Relaxed structures: I41/amd Sn(100) on P213 RhSi(110)

5 cells of Sn(100) on 3 of RhSi(110), with [01-1] along [1-10]; the film is strained by +3.5% and −3.5% in the plane and −0.1% along its normal. The learned potential PET-MAD placed the film on the substrate, for up to three pairs of terminations. DFT then relaxed up to 6 Å on each side of the interface, with the rest of the substrate held and the rest of the film rigid, and the same atoms of each slab alone.

The interface (Rh48Si48Sn40), relaxed in r2SCAN+rVV10:
136
Lattice="0 6.6151 0 -14.0327 0 0 0 0 38.4" pbc="T T F"
Si -11.226 6.529 7.684
Si -6.548 6.529 7.684
Si -1.871 6.529 7.684
Rh -13.546 5.916 8.212
Rh -8.868 5.916 8.212
Rh -4.191 5.916 8.212
Si -12.221 3.903 8.297
Si -7.543 3.903 8.297
Si -2.866 3.903 8.297
Rh -9.927 3.37 8.899
Rh -5.25 3.37 8.899
Rh -0.572 3.37 8.899
Rh -12.185 1.649 9.082
Rh -7.508 1.649 9.082
Rh -2.83 1.649 9.082
Si -9.796 1.096 9.619
Si -5.118 1.096 9.619
Si -0.441 1.096 9.619
Rh -11.263 5.67 9.904
Rh -6.586 5.67 9.904
Rh -1.908 5.67 9.904
Si -13.635 4.977 10.423
Si -8.957 4.977 10.423
Si -4.28 4.977 10.423
Si -11.287 3.285 10.84
Si -6.609 3.285 10.84
Si -1.932 3.285 10.84
Si -12.15 0.624 11.452
Si -7.472 0.624 11.452
Si -2.795 0.624 11.452
Rh -13.564 2.641 11.461
Rh -8.886 2.641 11.461
Rh -4.209 2.641 11.461
Rh -9.816 6.609 12.11
Rh -5.139 6.609 12.11
Rh -0.461 6.609 12.11
Rh -12.157 4.952 12.482
Rh -7.48 4.952 12.482
Rh -2.802 4.952 12.482
Rh -11.241 2.294 13.087
Rh -6.564 2.294 13.087
Rh -1.886 2.294 13.087
Si -9.786 4.352 13.087
Si -5.108 4.352 13.087
Si -0.43 4.352 13.087
Si -13.602 1.654 13.696
Si -8.925 1.654 13.696
Si -4.247 1.654 13.696
Si -11.264 0 14.132
Si -6.586 0 14.132
Si -1.908 0 14.132
Si -12.124 3.916 14.741
Si -7.447 3.916 14.741
Si -2.769 3.916 14.741
Rh -13.58 5.975 14.741
Rh -8.902 5.975 14.741
Rh -4.225 5.975 14.741
Rh -9.818 3.304 15.37
Rh -5.135 3.309 15.361
Rh -0.467 3.312 15.359
Rh -7.478 1.649 15.742
Rh -12.159 1.643 15.761
Rh -2.801 1.652 15.763
Si -9.798 1.034 16.384
Si -5.127 1.041 16.359
Si -0.457 1.038 16.368
Rh -11.217 5.612 16.395
Rh -6.565 5.606 16.386
Rh -1.889 5.607 16.403
Si -13.614 4.979 16.976
Si -8.917 4.966 16.979
Si -4.234 4.98 16.993
Si -11.292 3.271 17.409
Si -6.61 3.289 17.411
Si -1.945 3.307 17.457
Rh -13.633 2.644 17.967
Rh -8.893 2.61 17.99
Rh -4.26 2.658 17.988
Si -12.104 0.568 18.145
Si -7.441 0.551 18.136
Si -2.761 0.57 18.123
Rh -9.809 6.605 18.732
Rh -5.134 6.603 18.651
Rh -0.478 6.596 18.736
Rh -12.229 4.917 18.968
Rh -7.553 4.902 18.988
Rh -2.893 4.922 19.075
Si -9.884 4.341 19.453
Si -5.221 4.36 19.516
Si -0.489 4.346 19.579
Rh -11.209 2.311 19.654
Rh -6.55 2.266 19.744
Rh -1.839 2.283 19.758
Si -4.224 1.605 20.106
Si -13.503 1.665 20.117
Si -8.883 1.661 20.221
Sn -1.396 6.482 21.372
Sn -8.941 5.921 21.632
Sn -11.871 4.966 21.657
Sn -6.787 3.879 21.928
Sn -3.987 5.2 21.933
Sn -6.176 0.721 22.012
Sn -3.149 2.343 22.435
Sn -10.056 2.78 22.43
Sn -0.455 3.561 22.351
Sn -12.62 1.083 22.569
Sn -7.008 0.545 24.969
Sn -3.124 5.627 24.962
Sn -9.742 5.854 25.024
Sn -0.36 0.326 25.134
Sn -5.908 4.327 25.069
Sn -12.529 4.562 25.144
Sn -4.214 1.799 25.229
Sn -8.675 3.054 25.179
Sn -11.465 1.737 25.333
Sn -1.341 3.174 25.275
Sn -5.881 1.048 28.081
Sn -12.623 1.182 28.083
Sn -3.074 2.371 28.081
Sn -9.816 2.505 28.083
Sn -0.268 3.694 28.081
Sn -7.01 3.828 28.083
Sn -11.494 5.017 28.081
Sn -4.203 5.151 28.083
Sn -8.687 6.34 28.081
Sn -1.397 6.474 28.083
Sn -0.15 0.441 30.842
Sn -7.095 0.477 30.843
Sn -11.376 1.764 30.842
Sn -4.288 1.8 30.843
Sn -8.569 3.087 30.842
Sn -1.482 3.123 30.843
Sn -12.708 4.446 30.843
Sn -5.763 4.41 30.842
Sn -2.956 5.733 30.842
Sn -9.901 5.769 30.843

The strained slab of I41/amd Sn(100) alone (Sn40), relaxed in r2SCAN+rVV10:
40
Lattice="0 6.6151 0 -14.0327 0 0 0 0 21.6" pbc="T T F"
Sn -12.758 1.086 6.554
Sn -5.748 1.084 6.556
Sn -9.952 2.409 6.559
Sn -2.94 2.409 6.557
Sn -7.145 3.732 6.558
Sn -0.134 3.728 6.561
Sn -11.36 5.052 6.565
Sn -4.337 5.055 6.555
Sn -8.552 6.378 6.558
Sn -1.532 6.377 6.558
Sn -7.102 0.446 9.305
Sn -0.203 0.387 9.303
Sn -11.434 1.711 9.303
Sn -4.296 1.77 9.302
Sn -8.625 3.035 9.304
Sn -1.49 3.09 9.303
Sn -12.718 4.415 9.309
Sn -5.819 4.358 9.302
Sn -9.907 5.739 9.306
Sn -3.011 5.68 9.305
Sn -5.909 1.008 12.283
Sn -12.651 1.142 12.285
Sn -3.102 2.331 12.283
Sn -9.844 2.465 12.285
Sn -0.296 3.654 12.283
Sn -7.038 3.788 12.285
Sn -11.522 4.977 12.283
Sn -4.231 5.111 12.285
Sn -8.715 6.3 12.283
Sn -1.425 6.434 12.285
Sn -7.123 0.437 15.046
Sn -0.178 0.401 15.044
Sn -11.404 1.724 15.044
Sn -4.316 1.76 15.046
Sn -8.597 3.047 15.044
Sn -1.51 3.083 15.046
Sn -12.736 4.406 15.046
Sn -5.791 4.37 15.044
Sn -9.929 5.729 15.046
Sn -2.984 5.693 15.044
